Relaxed crystal structures

Zr3BN5 (Pmmm), relaxed in r2SCAN:
{"group": "Pmmm", "cell": {"a": 3.386, "b": 4.264, "c": 8.953}, "sites": [["Zr", "1a", 0, 0, 0], ["Zr", "2t", 0.5, 0.5, 0.2071], ["B", "1g", 0, 0.5, 0.5], ["N", "1e", 0, 0.5, 0], ["N", "2r", 0, 0.5, 0.3517], ["N", "2s", 0.5, 0, 0.1595]]}

Zr3BN5 (Pbam), relaxed in r2SCAN:
{"group": "Pbam", "cell": {"a": 9.821, "b": 13.115, "c": 3.301}, "sites": [["Zr", "2a", 0, 0, 0], ["Zr", "2d", 0, 0.5, 0.5], ["Zr", "4g", 0.0015, 0.282, 0], ["Zr", "4h", 0.2319, 0.1266, 0.5], ["B", "4h", 0.2809, 0.3613, 0.5], ["N", "4h", 0.3523, 0.4602, 0.5], ["N", "4g", 0.3866, 0.0732, 0], ["N", "4h", 0.1285, 0.3508, 0.5], ["N", "4g", 0.1051, 0.1423, 0], ["N", "4h", 0.3626, 0.264, 0.5]]}

Zr3BN5 (P4/ncc), relaxed in r2SCAN:
{"group": "P4/ncc", "origin": 1, "cell": {"a": 6.066, "c": 9.901}, "sites": [["Zr", "8f", 0.1793, 0.1793, 0.25], ["Zr", "4c", 0, 0.5, -0.0081], ["B", "4b", 0, 0, 0], ["N", "4c", 0, 0.5, 0.2078], ["N", "16g", 0.1706, -0.1071, 0.1008]]}

Zr3BN5 (P2/m), relaxed in r2SCAN:
{"group": "P2/m", "cell": {"a": 11.327, "b": 3.278, "c": 5.773, "beta": 95.07}, "sites": [["Zr", "1a", 0, 0, 0], ["Zr", "1f", 0, 0.5, 0.5], ["Zr", "1d", 0.5, 0, 0], ["Zr", "1g", 0.5, 0, 0.5], ["Zr", "2n", 0.2719, 0.5, 0.2109], ["B", "2m", 0.2364, 0, 0.7026], ["N", "2m", 0.1059, 0, 0.6796], ["N", "2m", 0.3004, 0, 0.9445], ["N", "2m", 0.3014, 0, 0.4849], ["N", "2n", 0.0918, 0.5, 0.1865], ["N", "2n", 0.4787, 0.5, 0.2462]]}

Zr3BN5 (P-62m), relaxed in r2SCAN:
{"group": "P-62m", "cell": {"a": 10.53, "c": 3.276}, "sites": [["Zr", "6j", 0.3437, 0.1639, 0], ["Zr", "3g", 0.5111, 0, 0.5], ["B", "1a", 0, 0, 0], ["B", "2c", "1/3", "2/3", 0], ["N", "3f", 0.1337, 0, 0], ["N", "3g", 0.3167, 0, 0.5], ["N", "3g", 0.7168, 0, 0.5], ["N", "6j", 0.5796, 0.4091, 0]]}

Zr3BN5 (P3), relaxed in r2SCAN:
{"group": "P3", "cell": {"a": 6.479, "c": 27.069}, "sites": [["Zr", "3d", 0.4944, -0.0112, 0], ["Zr", "3d", 0.1662, 0.3326, 0.1956], ["Zr", "3d", 0.8329, 0.666, 0.39], ["Zr", "3d", 0.5044, 0.009, 0.5849], ["Zr", "1a", 0, 0, 0.933], ["Zr", "1a", 0, 0, 0.0748], ["Zr", "1b", "1/3", "2/3", 0.0993], ["Zr", "1c", "2/3", "1/3", 0.1213], ["Zr", "1c", "2/3", "1/3", 0.268], ["Zr", "1a", 0, 0, 0.2932], ["Zr", "1b", "1/3", "2/3", 0.317], ["Zr", "1b", "1/3", "2/3", 0.4637], ["Zr", "1c", "2/3", "1/3", 0.4869], ["Zr", "1a", 0, 0, 0.5108], ["Zr", "1a", 0, 0, 0.657], ["Zr", "1b", "1/3", "2/3", 0.6811], ["B", "1c", "2/3", "1/3", 0.9368], ["B", "1b", "1/3", "2/3", 0.8067], ["B", "3d", 0.9066, 0.5257, 0.8283], ["B", "3d", 0.7542, 0.8059, 0.8352], ["N", "3d", 0.803, 0.6054, 0.9458], ["N", "3d", 0.171, 0.3418, 0.045], ["N", "3d", 0.4865, 0.9731, 0.1464], ["N", "3d", 0.8431, 0.6861, 0.2414], ["N", "3d", 0.1555, 0.311, 0.3419], ["N", "3d", 0.5112, 0.0224, 0.4366], ["N", "3d", 0.8246, 0.6492, 0.5369], ["N", "3d", 0.1739, 0.3479, 0.6355], ["N", "1b", "1/3", "2/3", 0.9651], ["N", "1c", "2/3", "1/3", 0.0466], ["N", "1a", 0, 0, 0.1526], ["N", "1b", "1/3", "2/3", 0.2394], ["N", "1c", "2/3", "1/3", 0.3454], ["N", "1a", 0, 0, 0.4328], ["N", "1b", "1/3", "2/3", 0.5396], ["N", "1c", "2/3", "1/3", 0.6201], ["N", "1b", "1/3", "2/3", 0.7503], ["N", "3d", 0.5749, 0.8579, 0.8268], ["N", "3d", 0.428, 0.1423, 0.8289], ["N", "1a", 0, 0, 0.8512]]}

Zr3BN5 (P-6), relaxed in r2SCAN:
{"group": "P-6", "cell": {"a": 11.193, "c": 3.201}, "sites": [["Zr", "3j", 0.4942, 0.1228, 0], ["Zr", "3k", 0.2617, -0.1336, 0.5], ["Zr", "3k", 0.7029, 0.0347, 0.5], ["B", "3j", 0.1273, -0.0046, 0], ["N", "3j", 0.1373, 0.1315, 0], ["N", "3j", 0.2631, 0.0011, 0], ["N", "3k", 0.4747, -0.0005, 0.5], ["N", "3j", 0.7072, 0.1732, 0], ["N", "3j", 0.5929, -0.1351, 0]]}

Zr3BN5 (P21/m), relaxed in r2SCAN:
{"group": "P2_1/m", "cell": {"a": 5.604, "b": 3.348, "c": 11.695, "beta": 104.65}, "sites": [["Zr", "2e", 0.1517, 0.25, 0.141], ["Zr", "2e", 0.1415, 0.75, 0.4051], ["Zr", "2e", 0.6468, 0.75, 0.1162], ["B", "2e", 0.5941, 0.25, 0.3382], ["N", "2e", 0.8474, 0.25, 0.4084], ["N", "2e", 0.3647, 0.25, 0.3769], ["N", "2e", 0.546, 0.25, 0.206], ["N", "2e", 1.0134, 0.75, 0.2061], ["N", "2e", 0.2508, 0.75, 0.003]]}

Sn3BN5 (P21/m), relaxed in r2SCAN:
{"group": "P2_1/m", "cell": {"a": 5.557, "b": 3.302, "c": 11.745, "beta": 103.92}, "sites": [["Sn", "2e", 0.154, 0.25, 0.1396], ["Sn", "2e", 0.1317, 0.75, 0.4051], ["Sn", "2e", 0.6439, 0.75, 0.1181], ["B", "2e", 0.5813, 0.25, 0.3442], ["N", "2e", 0.8379, 0.25, 0.4105], ["N", "2e", 0.3537, 0.25, 0.3828], ["N", "2e", 0.5362, 0.25, 0.2097], ["N", "2e", 1.0112, 0.75, 0.207], ["N", "2e", 0.2605, 0.75, 0.0061]]}

Zr3BN5 (Pnma), relaxed in r2SCAN:
{"group": "Pnma", "cell": {"a": 9.408, "b": 3.364, "c": 13.284}, "sites": [["Zr", "4c", 0.7275, 0.75, 0.7842], ["Zr", "4c", 0.8218, 0.25, 0.0043], ["Zr", "4c", 0.5449, 0.75, 0.103], ["B", "4c", 0.0088, 0.25, 0.8387], ["N", "4c", 0.627, 0.75, 0.9476], ["N", "4c", 0.8264, 0.75, 0.6379], ["N", "4c", 0.8542, 0.25, 0.8417], ["N", "4c", 0.0845, 0.25, 0.7438], ["N", "4c", 0.0794, 0.25, 0.9358]]}

Zr3BN5 (C2/m), relaxed in r2SCAN:
{"group": "C2/m", "cell": {"a": 22.639, "b": 3.357, "c": 5.6, "beta": 91.34}, "sites": [["Zr", "4i", 0.0733, 0.5, 0.8232], ["Zr", "4i", 0.2022, 0, 0.685], ["Zr", "4i", 0.056, 0, 0.3231], ["B", "4i", 0.1688, 0.5, 0.1729], ["N", "4i", 0.2044, 0.5, 0.3912], ["N", "4i", 0.1874, 0.5, 0.9231], ["N", "4i", 0.1028, 0.5, 0.1892], ["N", "4i", 0.1035, 0, 0.6524], ["N", "2a", 0, 0, 0], ["N", "2d", 0, 0.5, 0.5]]}

Zr3BN5 (P21/c), relaxed in r2SCAN:
{"group": "P2_1/c", "cell": {"a": 8.429, "b": 8.775, "c": 6.147, "beta": 103.21}, "sites": [["Zr", "4e", 0.028, 0.1861, 0.4915], ["Zr", "4e", 0.3074, 0.5347, 0.8495], ["Zr", "4e", 0.3854, 0.1536, 0.86], ["B", "4e", 0.228, 0.6151, 0.3289], ["N", "4e", 0.1513, 0.7352, 0.8079], ["N", "4e", 0.1733, 0.5044, 0.1421], ["N", "4e", 0.1803, 0.1792, 0.233], ["N", "4e", 0.3525, 0.562, 0.5176], ["N", "4e", 0.4641, 0.1473, 0.5601]]}
